Relaxed surfaces of HfZn (Pm-3m)

Miller indices refer to the conventional cell with roughly a = 3.3 Å. A slab's termination, or an adsorbate's site, needn't be the most stable one. Unless it was free, the lattice is the bulk crystal's, which may come from another functional.

A (100) slab (5 Hf and 5 Zn atoms), relaxed in r2SCAN with the first 4 atoms held:
10
Lattice="3.2792 0 0 0 3.2792 0 0 0 29.7562" pbc="T T F"
Zn 1.64 1.64 12.419
Hf 0 0 14.058
Zn 1.64 1.64 15.698
Hf 0 0 17.337
Hf 0 0 7.543
Zn 1.64 1.64 9.106
Hf 0 0 10.783
Zn 1.64 1.64 19.003
Hf 0 0 20.706
Zn 1.64 1.64 22.293

A (110) slab (7 Hf and 7 Zn atoms), relaxed in r2SCAN:
14
Lattice="3.2792 0 0 0 4.6374 0 0 0 28.9123" pbc="T T F"
Zn 1.64 2.319 7.444
Hf 0 0 7.512
Zn 1.64 0 9.826
Hf 0 2.319 9.795
Hf 0 0 12.134
Zn 1.64 2.319 12.126
Zn 1.64 0 14.456
Hf 0 2.319 14.456
Hf 0 0 16.779
Zn 1.64 2.319 16.786
Zn 1.64 0 19.086
Hf 0 2.319 19.117
Hf 0 0 21.4
Zn 1.64 2.319 21.468

A (210) slab (22 Hf and 22 Zn atoms), relaxed in r2SCAN:
44
Lattice="3.2792 0 0 0 14.6649 0 0 0 31.1313" pbc="T T F"
Zn 1.64 13.807 7.543
Hf 0 1.356 8.382
Hf 0 8.815 8.429
Zn 1.64 11.054 8.651
Zn 1.64 3.612 8.859
Hf 0 5.783 9.575
Hf 0 13.116 9.657
Zn 1.64 7.992 10.486
Zn 1.64 0.637 10.555
Hf 0 2.94 11.131
Hf 0 10.304 11.098
Zn 1.64 5.181 11.803
Zn 1.64 12.49 11.906
Hf 0 7.346 12.653
Hf 0 14.653 12.721
Zn 1.64 9.538 13.323
Zn 1.64 2.216 13.351
Hf 0 4.417 14.02
Hf 0 11.717 14.095
Zn 1.64 6.585 14.845
Zn 1.64 13.892 14.925
Hf 0 1.466 15.566
Hf 0 8.799 15.566
Zn 1.64 3.706 16.206
Zn 1.64 11.012 16.286
Hf 0 5.881 17.037
Hf 0 13.181 17.112
Zn 1.64 0.717 17.781
Zn 1.64 8.06 17.808
Hf 0 2.945 18.41
Hf 0 10.252 18.478
Zn 1.64 5.107 19.225
Zn 1.64 12.417 19.328
Hf 0 7.294 20.033
Hf 0 14.658 20.001
Zn 1.64 2.296 20.576
Zn 1.64 9.606 20.645
Hf 0 4.482 21.474
Hf 0 11.815 21.556
Zn 1.64 13.986 22.272
Zn 1.64 6.544 22.481
Hf 0 1.577 22.75
Hf 0 8.783 22.702
Zn 1.64 3.791 23.589

A (211) slab (12 Hf and 12 Zn atoms), relaxed in r2SCAN:
24
Lattice="4.6374 0 0 0 5.6797 0 0 0 29.7258" pbc="T T F"
Zn 0 2.799 7.578
Hf 0 5.617 7.739
Zn 2.319 1.05 8.591
Hf 2.319 3.809 8.801
Hf 0 1.86 10.187
Zn 0 4.663 10.269
Hf 2.319 0.03 11.459
Zn 2.319 2.884 11.508
Zn 0 0.927 12.856
Hf 0 3.779 12.904
Hf 2.319 1.876 14.17
Zn 2.319 4.743 14.161
Hf 0 0.017 15.556
Zn 0 2.83 15.565
Hf 2.319 3.794 16.822
Zn 2.319 0.966 16.87
Zn 0 4.689 18.217
Hf 0 1.864 18.267
Hf 2.319 0.033 19.539
Zn 2.319 2.91 19.457
Hf 0 3.764 20.925
Zn 0 0.843 21.135
Hf 2.319 1.956 21.987
Zn 2.319 4.774 22.148

A (111) slab (16 Hf and 16 Zn atoms), relaxed in r2SCAN:
32
Lattice="4.6374 0 0 0 8.0323 0 0 0 30.1458" pbc="T T F"
Zn 0 8.022 7.69
Hf 0 2.718 8.602
Hf 2.319 6.63 8.613
Zn 2.319 1.332 9.126
Zn 0 5.346 9.225
Hf 0 0.023 10.348
Hf 2.319 3.976 10.288
Zn 0 2.696 11.339
Zn 2.319 6.672 11.33
Hf 2.319 1.327 12.2
Hf 0 5.364 12.218
Zn 0 0.002 13.18
Zn 2.319 4.013 13.157
Hf 0 2.676 14.134
Hf 2.319 6.695 14.132
Zn 2.319 1.341 15.066
Zn 0 5.352 15.08
Hf 2.319 4.018 16.012
Hf 0 8.031 16.014
Zn 0 2.68 16.989
Zn 2.319 6.691 16.966
Hf 2.319 1.33 17.928
Hf 0 5.367 17.946
Zn 0 0.021 18.815
Zn 2.319 3.998 18.807
Hf 2.319 6.67 19.798
Hf 0 2.717 19.858
Zn 2.319 1.348 20.921
Zn 0 5.361 21.019
Hf 0 0.064 21.533
Hf 2.319 3.976 21.544
Zn 2.319 6.704 22.455

A (310) slab (15 Hf and 15 Zn atoms), relaxed in r2SCAN:
30
Lattice="3.2792 0 0 0 10.3696 0 0 0 29.5175" pbc="T T F"
Zn 1.64 5.086 7.447
Hf 0 10.341 7.748
Zn 1.64 2.182 8.215
Hf 0 7.157 8.556
Hf 0 4.12 9.453
Zn 1.64 9.271 9.676
Hf 0 1.103 10.557
Zn 1.64 6.166 10.622
Zn 1.64 3.177 11.599
Hf 0 8.264 11.705
Zn 1.64 -0.001 12.636
Hf 0 5.19 12.699
Hf 0 2.086 13.664
Zn 1.64 7.237 13.79
Zn 1.64 4.148 14.759
Hf 0 9.333 14.759
Zn 1.64 1.059 15.728
Hf 0 6.21 15.853
Hf 0 3.105 16.818
Zn 1.64 8.297 16.882
Hf 0 0.032 17.813
Zn 1.64 5.119 17.918
Zn 1.64 2.13 18.896
Hf 0 7.193 18.96
Zn 1.64 9.394 19.842
Hf 0 4.176 20.064
Hf 0 1.139 20.962
Zn 1.64 6.114 21.303
Hf 0 8.324 21.77
Zn 1.64 3.21 22.07

A (221) slab (28 Hf and 28 Zn atoms), relaxed in r2SCAN:
56
Lattice="7.3324 0 0 -2.933 8.7989 0 0 0 30.3028" pbc="T T F"
Zn 0.902 0.305 7.657
Hf 1.51 2.969 8.296
Hf 0.056 7.332 8.299
Zn 3.684 1.233 8.527
Zn 2.268 5.646 8.554
Hf 4.428 3.904 9.114
Hf 2.946 8.334 9.087
Zn 5.04 6.565 9.446
Zn 6.533 2.185 9.497
Hf -0.047 4.882 10.206
Hf 1.441 0.47 10.286
Zn 2.232 3.215 10.88
Zn 0.795 7.568 10.887
Hf 4.411 1.471 11.275
Hf 2.983 5.88 11.296
Zn 5.108 4.139 11.869
Zn 3.604 8.539 11.865
Hf -0.006 2.441 12.375
Hf -1.463 6.843 12.376
Zn 0.775 5.14 12.943
Zn 2.241 0.752 12.986
Hf 2.937 3.42 13.562
Hf 1.451 7.818 13.577
Zn 5.115 1.705 14.022
Zn 3.652 6.105 14.034
Hf 0.01 -0.001 14.55
Hf -1.447 4.41 14.573
Zn 0.742 2.681 15.14
Zn -0.742 7.095 15.163
Hf 1.447 5.367 15.73
Hf 2.923 0.978 15.753
Zn 3.681 3.672 16.269
Zn 2.218 8.071 16.28
Hf 5.882 1.958 16.725
Hf 4.396 6.356 16.741
Zn 0.692 0.225 17.317
Zn -0.775 4.637 17.36
Hf 1.463 2.934 17.927
Hf 0.006 7.335 17.927
Zn 3.729 1.238 18.438
Zn 2.225 5.638 18.434
Hf 4.349 3.897 19.007
Hf 2.922 8.306 19.028
Zn 6.537 2.208 19.416
Zn 5.1 6.561 19.423
Hf 1.492 0.507 20.017
Hf 0.047 4.894 20.096
Zn 0.8 7.591 20.806
Zn 2.292 3.212 20.857
Hf 4.386 1.443 21.216
Hf 2.904 5.872 21.189
Zn 5.065 4.131 21.749
Zn 3.648 8.544 21.776
Hf -0.056 2.445 22.004
Hf -1.51 6.808 22.007
Zn 2.031 0.673 22.646

A (100) slab (20 Hf and 20 Zn atoms), relaxed in r2SCAN:
40
Lattice="3.2792 0 0 0 13.1167 0 0 0 31.3958" pbc="T T F"
Zn 1.64 8.303 7.494
Zn 1.64 11.372 7.494
Hf 0 6.62 9.117
Hf 0 9.837 9.1
Hf 0 13.055 9.117
Hf 0 3.279 9.196
Zn 1.64 1.636 10.718
Zn 1.64 4.923 10.718
Zn 1.64 8.2 10.794
Zn 1.64 11.475 10.794
Hf 0 0.024 12.423
Hf 0 3.279 12.417
Hf 0 6.534 12.423
Hf 0 9.837 12.426
Zn 1.64 1.654 14.064
Zn 1.64 4.904 14.064
Zn 1.64 8.181 14.053
Zn 1.64 11.493 14.053
Hf 0 0 15.698
Hf 0 3.279 15.717
Hf 0 6.558 15.698
Hf 0 9.837 15.679
Zn 1.64 1.623 17.343
Zn 1.64 4.935 17.343
Zn 1.64 8.213 17.332
Zn 1.64 11.462 17.332
Hf 0 3.279 18.97
Hf 0 6.582 18.973
Hf 0 9.837 18.979
Hf 0 13.093 18.973
Zn 1.64 1.642 20.601
Zn 1.64 4.916 20.601
Zn 1.64 8.194 20.677
Zn 1.64 11.481 20.677
Hf 0 9.837 22.2
Hf 0 0.061 22.279
Hf 0 3.279 22.296
Hf 0 6.497 22.279
Zn 1.64 1.745 23.902
Zn 1.64 4.814 23.902
